Relaxed crystal structures

Ni (P63/mmc), relaxed in OFR2:
{"group": "P6_3/mmc", "cell": {"a": 2.443, "c": 4.036}, "sites": [["Ni", "2c", "1/3", "2/3", 0.25]]}

Ni (P63/mmc), relaxed in r2SCAN:
{"group": "P6_3/mmc", "cell": {"a": 2.458, "c": 8.069}, "sites": [["Ni", "2a", 0, 0, 0], ["Ni", "2c", "1/3", "2/3", 0.25]]}

Ni (Pm-3n), relaxed in r2SCAN:
{"group": "Pm-3n", "cell": {"a": 4.414}, "sites": [["Ni", "2a", 0, 0, 0], ["Ni", "6c", 0.25, 0, 0.5]]}

Ni (P4132), relaxed in r2SCAN:
{"group": "P4_132", "cell": {"a": 5.993}, "sites": [["Ni", "8c", 0.0585, 0.0585, 0.0585], ["Ni", "12d", 0.125, 0.2009, 0.4509]]}
